Relaxed structures from a DFT study of the Σ3 (33-1)/(1 1 13)[1-10] asymmetric tilt grain boundary in fcc Rh

They can include metastable forms and reference structures, such as a clean host or a free molecule. Learned potentials proposed many of the starting structures, and made any amorphous part.

One form of the boundary (Rh100), relaxed in r2SCAN:
100
Lattice="2.6874 0 0 1.3437 17.5714 -0.0006 -1.3437 8.5521 29.4595" pbc="T T T"
Rh 2.687 1.827 0.399
Rh 1.344 7.692 0.405
Rh 2.687 13.616 0.534
Rh 2.687 5.516 1.224
Rh 2.687 17.251 1.33
Rh 1.344 11.431 1.354
Rh 1.344 3.358 2.098
Rh 2.687 9.241 2.158
Rh 1.344 15.161 2.306
Rh 0 1.174 3.042
Rh 1.344 7.081 2.985
Rh 2.687 12.964 3.119
Rh 2.687 4.929 3.811
Rh 1.344 10.756 3.912
Rh 2.687 16.704 4.17
Rh 1.344 2.751 4.633
Rh 2.687 8.626 4.766
Rh 1.344 14.456 4.9
Rh 1.344 6.448 5.561
Rh 2.687 12.256 5.666
Rh 0 4.233 6.36
Rh 1.344 18.984 6.41
Rh 1.344 10.152 6.575
Rh 1.344 16.381 6.615
Rh 2.687 7.954 7.32
Rh 1.344 13.604 7.454
Rh 1.344 5.723 8.085
Rh 1.344 2.935 8.231
Rh 2.687 17.871 8.436
Rh 2.687 11.627 8.558
Rh 2.687 15.325 8.75
Rh 1.344 9.422 9.112
Rh 0 7.192 9.829
Rh 0 4.453 9.986
Rh 1.344 19.363 10.241
Rh 1.344 16.719 10.539
Rh 1.344 13.939 10.604
Rh 1.344 11.304 10.976
Rh 1.344 8.677 11.56
Rh 1.344 5.982 11.76
Rh 2.687 20.883 11.986
Rh 2.687 18.211 12.269
Rh 2.687 15.474 12.472
Rh 2.687 12.852 12.727
Rh 0 10.263 13.15
Rh 0 7.542 13.507
Rh 0 4.843 13.733
Rh 1.344 19.738 13.99
Rh 1.344 17.001 14.243
Rh 1.344 14.35 14.542
Rh 1.344 11.772 14.917
Rh 1.344 9.121 15.217
Rh 1.344 6.384 15.469
Rh 2.687 21.28 15.727
Rh 2.687 18.58 15.953
Rh 2.687 15.859 16.31
Rh 0 13.27 16.732
Rh 0 10.649 16.988
Rh 0 7.912 17.191
Rh 0 5.239 17.474
Rh 1.344 20.14 17.7
Rh 1.344 17.445 17.9
Rh 1.344 14.819 18.483
Rh 1.344 9.403 18.921
Rh 1.344 12.184 18.855
Rh 1.344 6.76 19.219
Rh 2.687 21.67 19.474
Rh 2.687 18.93 19.63
Rh 1.344 16.701 20.348
Rh 0 10.797 20.71
Rh 0 14.496 20.902
Rh 0 8.252 21.024
Rh 1.344 23.188 21.229
Rh 1.344 20.399 21.375
Rh 1.344 12.518 22.006
Rh 0 18.169 22.14
Rh 1.344 9.742 22.844
Rh 1.344 15.971 22.885
Rh 1.344 7.139 23.05
Rh 2.687 21.889 23.099
Rh 0 13.867 23.794
Rh 1.344 19.674 23.899
Rh 1.344 11.666 24.56
Rh 0 17.497 24.693
Rh 1.344 23.372 24.827
Rh 0 9.418 25.289
Rh 1.344 15.367 25.548
Rh 0 21.193 25.649
Rh 0 13.158 26.341
Rh 2.687 24.949 26.418
Rh 1.344 19.041 26.475
Rh 1.344 10.961 27.154
Rh 0 16.881 27.301
Rh 1.344 22.764 27.362
Rh 0 8.871 28.13
Rh 1.344 14.691 28.106
Rh 0 20.606 28.236
Rh 0 12.507 28.926
Rh 1.344 18.43 29.055
Rh 0 24.295 29.061

One form of the boundary (Rh107), relaxed in r2SCAN:
107
Lattice="2.6874 0 0 1.3437 17.5714 0.0003 -1.3437 1.6172 31.4952" pbc="T T T"
Rh 0.672 2.955 0.024
Rh 2.016 8.786 0
Rh 2.016 12.422 0.829
Rh 2.016 0.777 0.868
Rh 0.672 6.692 0.936
Rh 2.016 16.171 1.706
Rh 2.016 4.505 1.758
Rh 3.359 10.289 1.753
Rh 3.359 13.972 2.544
Rh 0.672 2.32 2.601
Rh 2.016 8.224 2.742
Rh 3.359 17.732 3.446
Rh 0.672 6.029 3.528
Rh 2.016 11.789 3.479
Rh 2.016 3.832 4.339
Rh 2.016 15.561 4.259
Rh 0.672 9.767 4.617
Rh 3.359 13.38 5.076
Rh 0.672 1.701 5.211
Rh 2.016 7.52 5.326
Rh 3.359 17.085 6.006
Rh 0.672 5.327 6.095
Rh 2.016 14.869 6.802
Rh 2.016 12.051 6.851
Rh 2.016 3.218 7.006
Rh 2.016 9.452 7.051
Rh 0.672 1.016 7.762
Rh 2.016 6.689 7.883
Rh 3.359 16.352 8.532
Rh 0.672 13.579 8.675
Rh 0.672 10.953 8.879
Rh 0.672 4.69 8.957
Rh 0.672 8.41 9.186
Rh 2.016 2.488 9.547
Rh 2.016 17.817 10.271
Rh 2.016 15.085 10.445
Rh 2.016 12.446 10.693
Rh 2.016 9.82 10.976
Rh 2.016 7.061 11.051
Rh 2.016 4.414 11.366
Rh 2.016 1.724 11.986
Rh 3.359 16.598 12.219
Rh 0.672 13.949 12.463
Rh 0.672 11.307 12.732
Rh 0.672 8.605 12.918
Rh 0.672 5.966 13.133
Rh 0.672 3.35 13.502
Rh 2.016 18.149 13.936
Rh 2.016 15.46 14.227
Rh 2.016 12.813 14.496
Rh 2.016 10.146 14.726
Rh 2.016 7.494 14.958
Rh 2.016 4.863 15.235
Rh 2.016 2.188 15.556
Rh 0.672 17.001 15.94
Rh 0.672 14.326 16.26
Rh 0.672 11.695 16.537
Rh 0.672 9.044 16.769
Rh 0.672 6.377 17
Rh 0.672 3.729 17.268
Rh 0.672 1.04 17.559
Rh 2.016 15.839 17.993
Rh 2.016 13.223 18.362
Rh 2.016 10.584 18.577
Rh 2.016 7.882 18.764
Rh 2.016 5.24 19.032
Rh -0.672 2.591 19.276
Rh 0.672 17.466 19.509
Rh 0.672 14.775 20.13
Rh 0.672 12.128 20.444
Rh 0.672 9.37 20.52
Rh 0.672 6.744 20.803
Rh 0.672 4.104 21.05
Rh 0.672 1.372 21.224
Rh 0.672 16.701 21.948
Rh 2.016 10.779 22.309
Rh 2.016 14.499 22.538
Rh 2.016 8.236 22.616
Rh 2.016 5.611 22.82
Rh -0.672 2.837 22.963
Rh 0.672 12.501 23.612
Rh 2.016 18.173 23.733
Rh 0.672 9.737 24.444
Rh 0.672 15.972 24.489
Rh 0.672 7.138 24.644
Rh 0.672 4.32 24.694
Rh 2.016 13.862 25.4
Rh -0.672 2.104 25.489
Rh 0.672 11.67 26.169
Rh 2.016 17.488 26.284
Rh -0.672 5.809 26.419
Rh 2.016 9.422 26.878
Rh 0.672 3.628 27.236
Rh 0.672 15.357 27.157
Rh -0.672 1.458 28.049
Rh 0.672 7.401 28.016
Rh 2.016 13.16 27.967
Rh 0.672 10.965 28.753
Rh 2.016 16.869 28.894
Rh -0.672 5.217 28.951
Rh -0.672 8.9 29.743
Rh 0.672 14.684 29.737
Rh 0.672 3.018 29.79
Rh 2.016 12.497 30.559
Rh 0.672 18.412 30.627
Rh 0.672 6.767 30.666
Rh 2.016 16.234 31.471

One form of the boundary (Rh103), relaxed in r2SCAN:
103
Lattice="2.6874 0 0 1.3437 17.5714 0.0054 -1.3437 0.5909 30.3243" pbc="T T T"
Rh 2.016 8.786 0
Rh 3.359 14.609 0.047
Rh 2.016 0.784 0.845
Rh 0.672 6.65 0.845
Rh 2.016 12.442 0.936
Rh 2.016 4.495 1.679
Rh 2.016 16.167 1.725
Rh 3.359 10.333 1.824
Rh 0.672 2.35 2.55
Rh 2.016 8.169 2.626
Rh 3.359 13.96 2.661
Rh 2.016 0.186 3.409
Rh 0.672 5.994 3.437
Rh 2.016 11.883 3.703
Rh 2.016 15.57 4.235
Rh 2.016 3.879 4.316
Rh 0.672 9.666 4.427
Rh 0.672 1.706 5.132
Rh 2.016 7.486 5.197
Rh 3.359 17.06 5.945
Rh 3.359 14.212 5.978
Rh 0.672 5.398 6.119
Rh 0.672 11.61 6.161
Rh 2.016 3.208 6.88
Rh 0.672 8.86 6.974
Rh 0.672 0.972 7.66
Rh 2.016 15.745 7.801
Rh 2.016 13.108 8.001
Rh 2.016 6.892 8.101
Rh 2.016 10.56 8.308
Rh 0.672 4.684 8.662
Rh 2.016 2.447 9.388
Rh 3.359 17.261 9.56
Rh 0.672 14.605 9.811
Rh 0.672 11.969 10.098
Rh 0.672 9.203 10.176
Rh 0.672 6.567 10.521
Rh 0.672 3.93 11.107
Rh 0.672 1.225 11.316
Rh 2.016 16.121 11.57
Rh 2.016 13.457 11.846
Rh 2.016 10.74 12.035
Rh 2.016 8.114 12.286
Rh 2.016 5.519 12.682
Rh 2.016 2.786 13.046
Rh 3.359 17.658 13.303
Rh 0.672 14.973 13.587
Rh 0.672 12.267 13.829
Rh 0.672 9.627 14.099
Rh 0.672 7.029 14.439
Rh 0.672 4.366 14.737
Rh 0.672 1.648 15.02
Rh 2.016 16.524 15.304
Rh 2.016 13.805 15.587
Rh 2.016 11.143 15.885
Rh 2.016 8.545 16.225
Rh 2.016 5.904 16.495
Rh 2.016 3.199 16.737
Rh -0.672 0.514 17.022
Rh 0.672 15.386 17.278
Rh 0.672 12.653 17.642
Rh 0.672 10.057 18.038
Rh 0.672 7.432 18.289
Rh 0.672 4.714 18.478
Rh 0.672 2.051 18.754
Rh 2.016 16.947 19.008
Rh 2.016 14.242 19.218
Rh 2.016 11.604 19.803
Rh 2.016 8.969 20.148
Rh 2.016 6.202 20.226
Rh 2.016 3.567 20.514
Rh -0.672 0.911 20.764
Rh 0.672 15.725 20.936
Rh 2.016 13.487 21.663
Rh 0.672 7.612 22.016
Rh 0.672 11.279 22.223
Rh 0.672 5.064 22.323
Rh 0.672 2.427 22.523
Rh 2.016 17.2 22.664
Rh 2.016 9.312 23.35
Rh 0.672 14.963 23.444
Rh 2.016 6.562 24.163
Rh 2.016 12.774 24.205
Rh -0.672 3.96 24.346
Rh -0.672 1.112 24.379
Rh 0.672 10.686 25.128
Rh 2.016 16.466 25.192
Rh 2.016 8.506 25.897
Rh 0.672 14.293 26.008
Rh 0.672 2.601 26.089
Rh 0.672 6.289 26.621
Rh 2.016 12.178 26.887
Rh 0.672 17.986 26.916
Rh -0.672 4.212 27.663
Rh 0.672 10.002 27.698
Rh 2.016 15.822 27.774
Rh -0.672 7.838 28.5
Rh 0.672 2.004 28.599
Rh 0.672 13.677 28.645
Rh 0.672 5.73 29.388
Rh 2.016 11.522 29.479
Rh 0.672 17.388 29.479
Rh -0.672 3.563 30.278

One form of the boundary (Rh100), relaxed in r2SCAN:
100
Lattice="2.6874 0 0 1.3437 17.5714 -0.0054 1.3437 -3.0641 29.4978" pbc="T T T"
Rh 2.687 1.846 0.416
Rh 2.687 13.535 0.448
Rh 1.344 7.749 0.48
Rh 2.687 5.57 1.302
Rh 1.344 11.36 1.301
Rh 2.687 17.28 1.307
Rh 1.344 3.39 2.13
Rh 2.687 9.296 2.247
Rh 1.344 15.087 2.153
Rh 2.687 1.279 3.048
Rh 2.687 12.868 3.047
Rh 1.344 7.093 3.053
Rh 2.687 4.89 3.879
Rh 2.687 16.665 3.863
Rh 1.344 10.828 4.161
Rh 4.031 14.452 4.662
Rh 1.344 2.823 4.832
Rh 2.687 8.594 4.797
Rh 2.687 0.624 5.599
Rh 1.344 6.349 5.61
Rh 2.687 13.069 6.404
Rh 2.687 15.947 6.376
Rh 2.687 10.473 6.636
Rh 2.687 4.345 6.791
Rh 2.687 7.854 7.231
Rh 1.344 2.114 7.373
Rh 2.687 -0.139 8.094
Rh 4.031 14.626 8.225
Rh 4.031 11.993 8.456
Rh 1.344 9.409 8.804
Rh 1.344 6.567 9.008
Rh 1.344 3.963 9.243
Rh 1.344 1.32 9.812
Rh 2.687 16.155 9.993
Rh 2.687 13.505 10.253
Rh 2.687 10.879 10.555
Rh 2.687 8.159 10.771
Rh 2.687 5.495 11.054
Rh 2.687 2.895 11.4
Rh 2.687 0.151 11.736
Rh 4.031 15.036 12.015
Rh 4.031 12.384 12.304
Rh 4.031 9.691 12.536
Rh 1.344 7.032 12.826
Rh 1.344 4.403 13.159
Rh 1.344 1.733 13.434
Rh 1.344 -0.974 13.736
Rh 2.687 13.914 14.047
Rh 2.687 11.231 14.311
Rh 2.687 8.566 14.585
Rh 2.687 5.932 14.912
Rh 2.687 3.267 15.186
Rh 2.687 0.584 15.45
Rh 4.031 15.473 15.761
Rh 4.031 12.765 16.063
Rh 4.031 10.095 16.338
Rh 4.031 7.467 16.671
Rh 1.344 4.808 16.96
Rh 1.344 2.115 17.193
Rh 1.344 -0.538 17.482
Rh 2.687 14.347 17.761
Rh 2.687 11.603 18.097
Rh 2.687 9.004 18.443
Rh 2.687 6.339 18.726
Rh 2.687 3.619 18.942
Rh 2.687 0.993 19.244
Rh 2.687 -1.657 19.504
Rh 4.031 13.179 19.684
Rh 4.031 10.536 20.254
Rh 4.031 7.931 20.489
Rh 4.031 5.09 20.693
Rh 1.344 2.505 21.041
Rh 1.344 -0.127 21.271
Rh 2.687 14.637 21.403
Rh 4.031 12.385 22.124
Rh 2.687 6.644 22.266
Rh 2.687 10.153 22.706
Rh 2.687 4.026 22.861
Rh 2.687 -1.449 23.12
Rh 2.687 1.429 23.093
Rh 4.031 8.149 23.887
Rh 2.687 13.874 23.898
Rh 2.687 5.904 24.7
Rh 4.031 11.676 24.664
Rh 1.344 0.047 24.834
Rh 4.031 3.67 25.336
Rh 2.687 -2.167 25.633
Rh 2.687 9.608 25.618
Rh 4.031 7.406 26.444
Rh 2.687 13.219 26.449
Rh 2.687 1.631 26.45
Rh 2.687 5.203 27.25
Rh 4.031 -0.589 27.343
Rh 4.031 11.108 27.367
Rh 2.687 -2.781 28.19
Rh 4.031 3.138 28.196
Rh 2.687 8.928 28.195
Rh 2.687 0.964 29.049
Rh 4.031 6.749 29.017
Rh 2.687 12.653 29.08

One form of the boundary (Rh101), relaxed in r2SCAN:
101
Lattice="2.6874 0 0 1.3437 17.5714 -0.0025 -1.3437 -5.7649 29.7863" pbc="T T T"
Rh 2.016 4.749 0.448
Rh 3.359 10.631 0.415
Rh 2.016 16.536 0.48
Rh 0.672 2.574 1.299
Rh 2.016 8.495 1.308
Rh 3.359 14.355 1.301
Rh 2.016 12.174 2.129
Rh 0.672 6.301 2.154
Rh 2.016 0.512 2.25
Rh 2.016 4.079 3.047
Rh 3.359 10.066 3.05
Rh 2.016 15.878 3.052
Rh 2.016 7.879 3.863
Rh 3.359 13.674 3.875
Rh 0.672 2.043 4.169
Rh 0.672 5.665 4.661
Rh 2.016 -0.196 4.798
Rh 2.016 11.613 4.838
Rh 0.672 9.41 5.597
Rh 2.016 15.13 5.606
Rh 2.016 4.273 6.395
Rh 2.016 7.158 6.374
Rh 2.016 1.676 6.64
Rh 3.359 13.14 6.816
Rh 2.016 -0.941 7.231
Rh 2.016 10.897 7.372
Rh 0.672 8.644 8.09
Rh 0.672 5.833 8.22
Rh 0.672 3.202 8.452
Rh 0.672 0.614 8.801
Rh 2.016 15.329 9.002
Rh 2.016 12.725 9.256
Rh 2.016 10.093 9.814
Rh 2.016 7.366 9.988
Rh 2.016 4.714 10.249
Rh 2.016 2.085 10.549
Rh 2.016 -0.643 10.764
Rh 3.359 14.262 11.055
Rh 0.672 11.66 11.409
Rh 0.672 8.929 11.745
Rh 0.672 6.252 12.008
Rh 0.672 3.591 12.295
Rh 0.672 0.893 12.529
Rh 0.672 -1.772 12.82
Rh 2.016 13.165 13.159
Rh 2.016 10.504 13.456
Rh 2.016 7.809 13.747
Rh 2.016 5.127 14.028
Rh 2.016 2.438 14.301
Rh 2.016 -0.232 14.575
Rh 0.672 14.687 14.89
Rh 0.672 12.035 15.211
Rh 0.672 9.364 15.484
Rh 0.672 6.676 15.757
Rh 0.672 3.993 16.038
Rh 0.672 1.299 16.33
Rh 0.672 -1.362 16.627
Rh 2.016 13.574 16.966
Rh 2.016 10.91 17.256
Rh 2.016 8.211 17.491
Rh 2.016 5.55 17.778
Rh 2.016 2.874 18.04
Rh 2.016 0.143 18.377
Rh -0.672 -2.46 18.731
Rh 0.672 12.445 19.021
Rh 0.672 9.718 19.237
Rh 0.672 7.089 19.536
Rh 0.672 4.436 19.798
Rh 0.672 1.71 19.971
Rh 0.672 -0.923 20.529
Rh 0.672 -3.527 20.784
Rh 2.016 11.188 20.984
Rh 2.016 8.6 21.334
Rh 2.016 5.969 21.565
Rh 2.016 3.158 21.695
Rh 0.672 0.906 22.413
Rh 0.672 12.744 22.554
Rh -0.672 -1.338 22.97
Rh 0.672 10.126 23.146
Rh 0.672 4.644 23.411
Rh 0.672 7.53 23.391
Rh 0.672 -3.328 24.179
Rh 2.016 2.393 24.188
Rh 0.672 0.189 24.947
Rh 0.672 11.999 24.988
Rh 2.016 6.137 25.125
Rh 2.016 9.759 25.616
Rh -0.672 -1.872 25.911
Rh 0.672 3.924 25.922
Rh 0.672 -4.075 26.733
Rh -0.672 1.736 26.736
Rh 0.672 7.723 26.739
Rh 0.672 11.291 27.535
Rh 2.016 5.502 27.632
Rh 0.672 -0.372 27.656
Rh -0.672 -2.553 28.485
Rh 0.672 3.308 28.478
Rh 2.016 9.228 28.486
Rh 0.672 -4.733 29.305
Rh 0.672 7.053 29.337
Rh -0.672 1.172 29.37
